Relaxed structures from a DFT study of O2 adsorbed on Ru(0001) precovered with 1.9 acac per nm²

They can include metastable forms and reference structures, such as a clean host or a free molecule. Learned potentials proposed many of the starting structures, and made any amorphous part.

A slab (C15H21O8Ru100), relaxed in rev-vdW-DF2 with the first 50 atoms held:
144
Lattice="13.5531 0 0 -6.7765 11.7373 0 0 0 25" pbc="T T F"
Ru 0 1.565 6
Ru 2.711 1.565 6
Ru 5.421 1.565 6
Ru 8.132 1.565 6
Ru 10.842 1.565 6
Ru -1.355 3.912 6
Ru 1.355 3.912 6
Ru 4.066 3.912 6
Ru 6.777 3.912 6
Ru 9.487 3.912 6
Ru -2.711 6.26 6
Ru 0 6.26 6
Ru 2.711 6.26 6
Ru 5.421 6.26 6
Ru 8.132 6.26 6
Ru -4.066 8.607 6
Ru -1.355 8.607 6
Ru 1.355 8.607 6
Ru 4.066 8.607 6
Ru 6.776 8.607 6
Ru -5.421 10.955 6
Ru -2.711 10.955 6
Ru 0 10.955 6
Ru 2.711 10.955 6
Ru 5.421 10.955 6
Ru 1.355 0.782 8.138
Ru 4.066 0.782 8.138
Ru 6.777 0.782 8.138
Ru 9.487 0.782 8.138
Ru 12.198 0.782 8.138
Ru 0 3.13 8.138
Ru 2.711 3.13 8.138
Ru 5.421 3.13 8.138
Ru 8.132 3.13 8.138
Ru 10.843 3.13 8.138
Ru -1.355 5.477 8.138
Ru 1.355 5.477 8.138
Ru 4.066 5.477 8.138
Ru 6.777 5.477 8.138
Ru 9.487 5.477 8.138
Ru -2.711 7.825 8.138
Ru 0 7.825 8.138
Ru 2.711 7.825 8.138
Ru 5.421 7.825 8.138
Ru 8.132 7.825 8.138
Ru -4.066 10.172 8.138
Ru -1.355 10.172 8.138
Ru 1.355 10.172 8.138
Ru 4.066 10.172 8.138
Ru 6.777 10.172 8.138
Ru -2.7 6.28 10.246
Ru 5.421 10.955 10.247
Ru 10.85 1.546 10.271
Ru 0.004 1.563 10.261
Ru 2.708 1.557 10.257
Ru 5.407 1.559 10.264
Ru 8.133 1.575 10.303
Ru -1.361 3.92 10.267
Ru 1.346 3.922 10.257
Ru 4.054 3.923 10.259
Ru 6.764 3.913 10.273
Ru 9.496 3.904 10.257
Ru 0.004 6.263 10.291
Ru 2.71 6.256 10.271
Ru 5.422 6.281 10.266
Ru 8.124 6.263 10.254
Ru -4.069 8.604 10.271
Ru -1.355 8.613 10.271
Ru 1.351 8.606 10.276
Ru 4.068 8.611 10.267
Ru 6.776 8.595 10.278
Ru -2.711 10.947 10.279
Ru -0.008 10.946 10.287
Ru -5.419 10.953 10.271
Ru 2.725 10.957 10.274
Ru 1.326 0.783 12.32
Ru 6.749 0.788 12.318
Ru 2.708 3.097 12.331
Ru 10.811 3.079 12.342
Ru 6.769 5.443 12.336
Ru 4.054 5.495 12.341
Ru 9.522 5.472 12.294
Ru 5.393 7.828 12.327
Ru -1.324 10.142 12.323
Ru -4.091 10.191 12.321
Ru 6.785 10.159 12.317
Ru 4.045 0.763 12.368
Ru 12.265 0.768 12.405
Ru 5.375 3.118 12.365
Ru 0.017 3.188 12.354
Ru 8.094 3.226 12.351
Ru -1.352 5.396 12.382
Ru -2.695 7.816 12.354
Ru 2.671 7.8 12.368
Ru 8.139 7.819 12.418
Ru 0.06 7.892 12.397
Ru 4.104 10.131 12.404
Ru 1.358 10.228 12.357
Ru 9.43 0.825 12.45
Ru 1.358 5.49 12.639
O -0.136 4.624 13.79
O 1.343 7.207 13.784
O 10.319 1.895 14.068
O 7.716 4.685 14.092
O 3.114 4.981 14.122
O 2.161 11.239 14.07
C 8.827 5.526 14.332
O 4.27 0.897 14.41
C 11.464 1.155 14.373
C 3.275 3.621 14.37
O -2.95 7.875 14.375
C 3.369 10.612 14.375
C 4.572 11.437 14.432
C 4.72 3.256 14.473
C 8.385 6.947 14.478
H 6.945 0.685 14.6
C 5.123 1.893 14.578
C -4.249 8.03 14.598
H 5.385 4.002 14.929
H -4.162 10.185 14.874
H 7.41 7.084 14.967
H 5.399 10.961 14.966
C 6.456 1.515 15.165
H 7.146 2.365 15.239
H -1.038 2.868 15.17
H 9.974 3.932 15.234
H 2.409 8.837 15.163
H 1.327 3.477 15.288
C -4.614 9.29 15.345
C 12.321 1.818 15.427
C 9.734 4.987 15.416
H 7.853 9.43 15.419
C 3.223 9.528 15.42
H -0.27 1.298 15.532
H 2.366 2.023 15.497
C 2.35 3.121 15.458
H -2.888 5.569 15.462
H 4.152 8.949 15.514
H 6.28 1.082 16.166
H 11.792 1.785 16.398
H 2.697 3.514 16.432
H 9.22 5.067 16.394
H -4.18 9.222 16.359
H 2.995 9.995 16.395

A slab (C15H21O8Ru100), relaxed in rev-vdW-DF2 with the first 50 atoms held:
144
Lattice="13.5531 0 0 -6.7765 11.7373 0 0 0 25" pbc="T T F"
Ru 0 1.565 6
Ru 2.711 1.565 6
Ru 5.421 1.565 6
Ru 8.132 1.565 6
Ru 10.842 1.565 6
Ru -1.355 3.912 6
Ru 1.355 3.912 6
Ru 4.066 3.912 6
Ru 6.777 3.912 6
Ru 9.487 3.912 6
Ru -2.711 6.26 6
Ru 0 6.26 6
Ru 2.711 6.26 6
Ru 5.421 6.26 6
Ru 8.132 6.26 6
Ru -4.066 8.607 6
Ru -1.355 8.607 6
Ru 1.355 8.607 6
Ru 4.066 8.607 6
Ru 6.776 8.607 6
Ru -5.421 10.955 6
Ru -2.711 10.955 6
Ru 0 10.955 6
Ru 2.711 10.955 6
Ru 5.421 10.955 6
Ru 1.355 0.782 8.138
Ru 4.066 0.782 8.138
Ru 6.777 0.782 8.138
Ru 9.487 0.782 8.138
Ru 12.198 0.782 8.138
Ru 0 3.13 8.138
Ru 2.711 3.13 8.138
Ru 5.421 3.13 8.138
Ru 8.132 3.13 8.138
Ru 10.843 3.13 8.138
Ru -1.355 5.477 8.138
Ru 1.355 5.477 8.138
Ru 4.066 5.477 8.138
Ru 6.777 5.477 8.138
Ru 9.487 5.477 8.138
Ru -2.711 7.825 8.138
Ru 0 7.825 8.138
Ru 2.711 7.825 8.138
Ru 5.421 7.825 8.138
Ru 8.132 7.825 8.138
Ru -4.066 10.172 8.138
Ru -1.355 10.172 8.138
Ru 1.355 10.172 8.138
Ru 4.066 10.172 8.138
Ru 6.777 10.172 8.138
Ru -2.711 6.272 10.235
Ru 5.414 10.96 10.244
Ru -0.002 1.561 10.257
Ru 2.706 1.565 10.276
Ru 5.406 1.573 10.285
Ru 8.13 1.565 10.283
Ru 10.842 1.555 10.273
Ru -1.362 3.909 10.261
Ru 1.356 3.92 10.263
Ru 4.056 3.917 10.291
Ru 6.761 3.923 10.283
Ru 9.488 3.92 10.274
Ru -0.003 6.27 10.274
Ru 2.707 6.257 10.266
Ru 5.429 6.258 10.288
Ru 8.132 6.266 10.267
Ru -4.074 8.603 10.27
Ru -1.364 8.62 10.266
Ru 1.347 8.614 10.27
Ru 4.063 8.61 10.251
Ru 6.776 8.598 10.272
Ru -5.406 10.964 10.271
Ru -2.717 10.961 10.281
Ru -0.004 10.95 10.284
Ru 2.722 10.961 10.264
Ru 1.319 0.784 12.317
Ru 6.762 0.784 12.331
Ru 2.691 3.124 12.346
Ru 0.007 3.19 12.341
Ru 8.117 3.158 12.299
Ru 2.654 7.781 12.342
Ru 5.372 7.873 12.308
Ru -1.33 10.142 12.316
Ru 6.759 10.195 12.296
Ru 4.029 0.765 12.364
Ru 12.249 0.778 12.405
Ru 5.434 3.15 12.402
Ru 10.8 3.091 12.354
Ru -1.358 5.395 12.364
Ru 4.086 5.514 12.383
Ru 6.821 5.53 12.36
Ru 9.537 5.464 12.362
Ru -2.666 7.816 12.369
Ru 0.047 7.897 12.399
Ru -4.091 10.145 12.352
Ru 4.105 10.128 12.397
Ru 1.363 10.227 12.355
Ru 9.425 0.837 12.461
Ru 1.262 5.536 12.488
Ru 8.06 7.855 12.478
O -0.08 4.626 13.76
O 1.365 7.15 13.774
O 10.32 1.913 14.089
O 7.643 6.508 14.111
O -4.562 8.953 14.076
O 2.19 11.23 14.074
H 3.778 6.134 14.158
H 6.804 0.166 14.357
O 4.185 0.888 14.44
C 11.474 1.179 14.381
O 2.778 3.31 14.396
C 8.889 5.919 14.361
C -3.408 8.23 14.371
C 3.408 10.615 14.367
C 4.597 11.463 14.437
C 3.949 3.873 14.516
C -3.496 6.787 14.467
C 5.219 1.662 14.595
C 5.173 3.101 14.6
H 8.122 3.984 14.932
C 3.998 5.311 14.949
H 6.029 3.607 15.048
H -2.638 6.319 14.959
H -2.304 9.986 14.971
H 5.436 10.99 14.956
C 6.485 0.992 15.055
H -1 2.898 15.137
H 2.477 8.823 15.142
H 7.327 1.671 15.231
C 8.812 4.752 15.319
C -2.486 8.957 15.325
C 12.354 1.852 15.411
H 9.794 4.277 15.447
H 4.957 5.591 15.4
H -1.525 8.433 15.421
C 3.276 9.528 15.412
H -0.234 1.334 15.502
H 4.218 8.971 15.513
H 3.149 5.503 15.624
H 6.258 0.423 15.974
H 8.44 5.094 16.303
H -2.963 9.024 16.32
H 11.847 1.831 16.393
H 3.031 9.987 16.387

A slab (C15H21O8Ru100), relaxed in rev-vdW-DF2 with the first 50 atoms held:
144
Lattice="13.5531 0 0 -6.7765 11.7373 0 0 0 25" pbc="T T F"
Ru 0 1.565 6
Ru 2.711 1.565 6
Ru 5.421 1.565 6
Ru 8.132 1.565 6
Ru 10.842 1.565 6
Ru -1.355 3.912 6
Ru 1.355 3.912 6
Ru 4.066 3.912 6
Ru 6.777 3.912 6
Ru 9.487 3.912 6
Ru -2.711 6.26 6
Ru 0 6.26 6
Ru 2.711 6.26 6
Ru 5.421 6.26 6
Ru 8.132 6.26 6
Ru -4.066 8.607 6
Ru -1.355 8.607 6
Ru 1.355 8.607 6
Ru 4.066 8.607 6
Ru 6.776 8.607 6
Ru -5.421 10.955 6
Ru -2.711 10.955 6
Ru 0 10.955 6
Ru 2.711 10.955 6
Ru 5.421 10.955 6
Ru 1.355 0.782 8.138
Ru 4.066 0.782 8.138
Ru 6.777 0.782 8.138
Ru 9.487 0.782 8.138
Ru 12.198 0.782 8.138
Ru 0 3.13 8.138
Ru 2.711 3.13 8.138
Ru 5.421 3.13 8.138
Ru 8.132 3.13 8.138
Ru 10.843 3.13 8.138
Ru -1.355 5.477 8.138
Ru 1.355 5.477 8.138
Ru 4.066 5.477 8.138
Ru 6.777 5.477 8.138
Ru 9.487 5.477 8.138
Ru -2.711 7.825 8.138
Ru 0 7.825 8.138
Ru 2.711 7.825 8.138
Ru 5.421 7.825 8.138
Ru 8.132 7.825 8.138
Ru -4.066 10.172 8.138
Ru -1.355 10.172 8.138
Ru 1.355 10.172 8.138
Ru 4.066 10.172 8.138
Ru 6.777 10.172 8.138
Ru -2.713 6.269 10.241
Ru 5.41 10.96 10.248
Ru -0.002 1.561 10.256
Ru 2.711 1.571 10.281
Ru 5.408 1.569 10.273
Ru 8.122 1.561 10.274
Ru 10.84 1.554 10.272
Ru -1.364 3.908 10.262
Ru 1.365 3.914 10.271
Ru 4.054 3.916 10.285
Ru 6.764 3.923 10.275
Ru 9.489 3.92 10.275
Ru -0.003 6.267 10.275
Ru 2.703 6.257 10.265
Ru 5.426 6.263 10.28
Ru 8.133 6.266 10.271
Ru -4.073 8.602 10.271
Ru -1.364 8.616 10.263
Ru 1.347 8.612 10.273
Ru 4.059 8.614 10.253
Ru 6.774 8.598 10.271
Ru -5.404 10.964 10.272
Ru -2.716 10.956 10.282
Ru -0.005 10.954 10.279
Ru 2.717 10.961 10.271
Ru 1.306 0.787 12.313
Ru 6.738 0.79 12.309
Ru 8.104 3.146 12.297
Ru 0.012 3.19 12.345
Ru 6.808 5.532 12.345
Ru 2.657 7.778 12.35
Ru 5.36 7.874 12.307
Ru -1.316 10.153 12.317
Ru 6.757 10.196 12.297
Ru 4.057 0.753 12.364
Ru 12.249 0.776 12.414
Ru 2.708 3.109 12.413
Ru 5.435 3.139 12.351
Ru 10.796 3.09 12.353
Ru -1.357 5.391 12.365
Ru 4.073 5.51 12.36
Ru 9.527 5.461 12.377
Ru -2.663 7.813 12.368
Ru 0.041 7.889 12.401
Ru -4.087 10.136 12.353
Ru 4.093 10.131 12.411
Ru 1.344 10.235 12.365
Ru 9.398 0.838 12.464
Ru 1.263 5.523 12.493
Ru 8.054 7.859 12.475
O -0.074 4.617 13.779
O 1.372 7.14 13.774
O 10.293 1.918 14.075
O 7.595 6.529 14.094
O -4.548 8.931 14.083
O 2.139 11.245 14.07
H 4.422 5.938 14.219
C 11.438 1.176 14.374
O 5.214 3.231 14.397
C 3.994 3.727 14.444
C 8.815 5.907 14.37
C -3.408 8.178 14.366
C 3.352 10.624 14.374
C 4.548 11.459 14.44
O 3.838 0.715 14.474
C -3.544 6.731 14.469
C 2.817 2.876 14.623
C 3.891 5.164 14.889
C 3.038 1.505 15.05
H 7.881 4.051 14.967
H -2.702 6.24 14.966
H -2.251 9.893 14.997
H 5.378 10.982 14.97
H -1.028 2.882 15.148
H 1.966 3.379 15.092
H 2.869 5.506 15.09
H 2.409 8.837 15.148
C 8.675 4.734 15.315
C -2.475 8.868 15.337
C 12.293 1.844 15.427
H 9.612 4.168 15.391
H -1.531 8.316 15.438
C 3.209 9.54 15.42
H 4.149 8.979 15.526
H -0.319 1.296 15.555
H 4.527 5.278 15.786
H 1.851 0.033 16.051
C 2.363 0.98 16.286
H 8.388 5.098 16.319
H -2.959 8.938 16.329
H 11.75 1.845 16.391
H 2.959 10.003 16.392
H 1.659 1.698 16.722
H 3.144 0.746 17.027

A slab (C15H21O8Ru100), relaxed in rev-vdW-DF2 with the first 50 atoms held:
144
Lattice="13.5531 0 0 -6.7765 11.7373 0 0 0 25" pbc="T T F"
Ru 0 1.565 6
Ru 2.711 1.565 6
Ru 5.421 1.565 6
Ru 8.132 1.565 6
Ru 10.842 1.565 6
Ru -1.355 3.912 6
Ru 1.355 3.912 6
Ru 4.066 3.912 6
Ru 6.777 3.912 6
Ru 9.487 3.912 6
Ru -2.711 6.26 6
Ru 0 6.26 6
Ru 2.711 6.26 6
Ru 5.421 6.26 6
Ru 8.132 6.26 6
Ru -4.066 8.607 6
Ru -1.355 8.607 6
Ru 1.355 8.607 6
Ru 4.066 8.607 6
Ru 6.776 8.607 6
Ru -5.421 10.955 6
Ru -2.711 10.955 6
Ru 0 10.955 6
Ru 2.711 10.955 6
Ru 5.421 10.955 6
Ru 1.355 0.782 8.138
Ru 4.066 0.782 8.138
Ru 6.777 0.782 8.138
Ru 9.487 0.782 8.138
Ru 12.198 0.782 8.138
Ru 0 3.13 8.138
Ru 2.711 3.13 8.138
Ru 5.421 3.13 8.138
Ru 8.132 3.13 8.138
Ru 10.843 3.13 8.138
Ru -1.355 5.477 8.138
Ru 1.355 5.477 8.138
Ru 4.066 5.477 8.138
Ru 6.777 5.477 8.138
Ru 9.487 5.477 8.138
Ru -2.711 7.825 8.138
Ru 0 7.825 8.138
Ru 2.711 7.825 8.138
Ru 5.421 7.825 8.138
Ru 8.132 7.825 8.138
Ru -4.066 10.172 8.138
Ru -1.355 10.172 8.138
Ru 1.355 10.172 8.138
Ru 4.066 10.172 8.138
Ru 6.777 10.172 8.138
Ru 0.003 1.569 10.246
Ru 8.143 1.561 10.249
Ru 6.78 8.612 10.246
Ru 0.02 10.927 10.243
Ru 2.693 1.564 10.273
Ru 5.413 1.552 10.257
Ru 10.831 1.567 10.277
Ru -1.352 3.908 10.265
Ru 1.349 3.899 10.277
Ru 4.067 3.915 10.302
Ru 6.783 3.918 10.269
Ru 9.514 3.915 10.281
Ru -2.713 6.256 10.267
Ru 0.005 6.254 10.28
Ru 2.709 6.267 10.281
Ru 5.429 6.27 10.267
Ru 8.143 6.276 10.277
Ru -4.065 8.6 10.266
Ru -1.344 8.602 10.284
Ru 1.359 8.603 10.277
Ru 4.065 8.601 10.273
Ru -5.415 10.955 10.253
Ru -2.705 10.954 10.264
Ru 2.711 10.954 10.27
Ru 5.417 10.954 10.264
Ru 6.762 0.734 12.29
Ru 4.039 0.829 12.34
Ru 12.19 0.781 12.309
Ru 5.518 3.074 12.341
Ru 8.112 3.112 12.315
Ru 10.876 3.149 12.332
Ru 4.142 5.513 12.338
Ru 2.687 7.807 12.324
Ru -4.013 10.113 12.348
Ru 4.113 10.164 12.316
Ru 6.792 10.204 12.306
Ru 1.316 0.739 12.398
Ru 9.489 0.77 12.425
Ru -0.048 3.121 12.41
Ru 2.787 3.144 12.441
Ru 1.435 5.446 12.364
Ru 6.792 5.436 12.423
Ru -1.419 5.53 12.368
Ru 9.451 5.45 12.37
Ru 0.042 7.713 12.403
Ru 5.417 7.886 12.41
Ru 8.128 7.861 12.405
Ru -1.419 10.225 12.376
Ru 1.368 10.161 12.369
Ru -2.633 7.872 12.504
O -1.28 6.976 13.771
O -2.709 9.499 13.772
O 3.261 1.836 14.072
O 6.93 2.707 14.053
O 1.907 4.247 14.063
O 5.397 5.622 14.054
O 8.154 5.635 14.064
C 7.134 1.339 14.321
C 2.041 1.228 14.368
C 0.851 2.073 14.437
C 0.757 3.528 14.376
C 5.451 6.973 14.379
C 8.079 6.989 14.383
O 1.645 10.389 14.383
C 8.591 1.06 14.469
C 6.758 7.605 14.469
C 2.363 11.49 14.599
H 9.165 1.871 14.94
H 4.277 10.522 14.921
H 0.018 1.605 14.97
H 3.389 7.071 15.026
H 6.756 8.559 15.005
H -0.288 5.261 15.145
H -3.817 11.16 15.134
H 5.185 1.096 15.222
H -3.455 7.026 15.158
C 2.166 0.133 15.406
C 6.226 0.804 15.406
C -0.102 4.213 15.416
C 4.39 7.364 15.383
C 9.101 7.407 15.416
C 3.63 11.282 15.395
H 10.981 0.476 15.497
H -1.07 3.703 15.521
H -4.387 8.501 15.493
H -5.557 11.318 15.501
H -0.479 11.445 15.456
H 4.393 8.444 15.57
H 4.58 6.835 16.335
H 2.414 0.584 16.384
H 6.54 1.226 16.38
H 0.421 4.187 16.39
H 8.808 6.993 16.397
H 3.353 10.91 16.397

A slab (C15H21O8Ru100), relaxed in rev-vdW-DF2 with the first 50 atoms held:
144
Lattice="13.5531 0 0 -6.7765 11.7373 0 0 0 25" pbc="T T F"
Ru 0 1.565 6
Ru 2.711 1.565 6
Ru 5.421 1.565 6
Ru 8.132 1.565 6
Ru 10.842 1.565 6
Ru -1.355 3.912 6
Ru 1.355 3.912 6
Ru 4.066 3.912 6
Ru 6.777 3.912 6
Ru 9.487 3.912 6
Ru -2.711 6.26 6
Ru 0 6.26 6
Ru 2.711 6.26 6
Ru 5.421 6.26 6
Ru 8.132 6.26 6
Ru -4.066 8.607 6
Ru -1.355 8.607 6
Ru 1.355 8.607 6
Ru 4.066 8.607 6
Ru 6.776 8.607 6
Ru -5.421 10.955 6
Ru -2.711 10.955 6
Ru 0 10.955 6
Ru 2.711 10.955 6
Ru 5.421 10.955 6
Ru 1.355 0.782 8.138
Ru 4.066 0.782 8.138
Ru 6.777 0.782 8.138
Ru 9.487 0.782 8.138
Ru 12.198 0.782 8.138
Ru 0 3.13 8.138
Ru 2.711 3.13 8.138
Ru 5.421 3.13 8.138
Ru 8.132 3.13 8.138
Ru 10.843 3.13 8.138
Ru -1.355 5.477 8.138
Ru 1.355 5.477 8.138
Ru 4.066 5.477 8.138
Ru 6.777 5.477 8.138
Ru 9.487 5.477 8.138
Ru -2.711 7.825 8.138
Ru 0 7.825 8.138
Ru 2.711 7.825 8.138
Ru 5.421 7.825 8.138
Ru 8.132 7.825 8.138
Ru -4.066 10.172 8.138
Ru -1.355 10.172 8.138
Ru 1.355 10.172 8.138
Ru 4.066 10.172 8.138
Ru 6.777 10.172 8.138
Ru 0.006 1.564 10.229
Ru -5.411 10.958 10.25
Ru 10.843 1.548 10.253
Ru 2.721 1.568 10.264
Ru 5.431 1.555 10.286
Ru 8.14 1.559 10.267
Ru -1.362 3.921 10.264
Ru 1.344 3.919 10.25
Ru 4.059 3.924 10.268
Ru 6.776 3.893 10.279
Ru 9.481 3.898 10.266
Ru -2.707 6.27 10.284
Ru 0.004 6.272 10.269
Ru 2.699 6.259 10.268
Ru 5.4 6.276 10.284
Ru 8.151 6.27 10.282
Ru -4.06 8.616 10.271
Ru -1.36 8.608 10.284
Ru 1.355 8.6 10.288
Ru 4.051 8.608 10.291
Ru 6.788 8.608 10.264
Ru -2.706 10.948 10.277
Ru 5.416 10.943 10.261
Ru 0.006 10.959 10.284
Ru 2.703 10.956 10.276
Ru 4.068 0.754 12.326
Ru 12.248 0.793 12.34
Ru -0.061 3.104 12.349
Ru 5.364 3.177 12.324
Ru 9.478 5.402 12.332
Ru -1.324 5.486 12.322
Ru 6.777 5.48 12.278
Ru -0.053 7.848 12.338
Ru 5.493 7.865 12.337
Ru 1.366 10.115 12.338
Ru -1.306 10.205 12.336
Ru 4.054 10.205 12.327
Ru 9.518 0.73 12.413
Ru 1.389 0.814 12.364
Ru 6.769 0.806 12.373
Ru 2.714 3.135 12.363
Ru 10.84 3.128 12.36
Ru 8.072 3.164 12.449
Ru 1.286 5.467 12.392
Ru 4.126 5.499 12.441
Ru -2.726 7.792 12.374
Ru 2.733 7.82 12.381
Ru 8.131 7.762 12.443
Ru -4.038 10.214 12.401
Ru 6.773 10.181 12.358
O -0.506 1.846 14.006
O 7.568 1.847 14.066
O 4.664 4.205 14.073
O 8.949 4.26 14.07
O 3.205 6.559 14.059
O -4.022 7.974 14.064
O 6.739 7.978 14.077
O 0.847 1.225 14.231
C 8.78 1.233 14.381
C 10.093 3.511 14.363
C 3.466 3.563 14.378
C 2.078 5.792 14.363
C -4.097 9.329 14.38
C 6.829 9.342 14.364
C 9.967 2.067 14.469
C 2.25 4.343 14.465
C -5.408 9.945 14.466
H -5.418 10.932 14.936
H 10.82 1.589 14.959
H 4.441 1.726 14.952
H 1.426 3.822 14.96
H -2.321 5.235 14.985
H -2.041 9.481 15.025
H 4.767 9.509 14.986
H 1.1 11.126 15.047
H 0.915 7.473 15.061
C 3.649 2.4 15.325
C 11.016 4.211 15.336
C 5.768 9.816 15.334
C 8.631 0.115 15.389
H 2.711 1.841 15.437
H -1.595 3.656 15.442
C 1.178 6.453 15.384
C -3.046 9.769 15.374
H 5.798 10.91 15.434
H 0.252 5.879 15.521
H -3.072 10.858 15.515
H 2.807 11.326 15.535
H 3.969 2.781 16.312
H 10.525 4.287 16.323
H -3.23 9.278 16.347
H 5.94 9.358 16.325
H 8.299 0.532 16.357
H 1.705 6.521 16.354
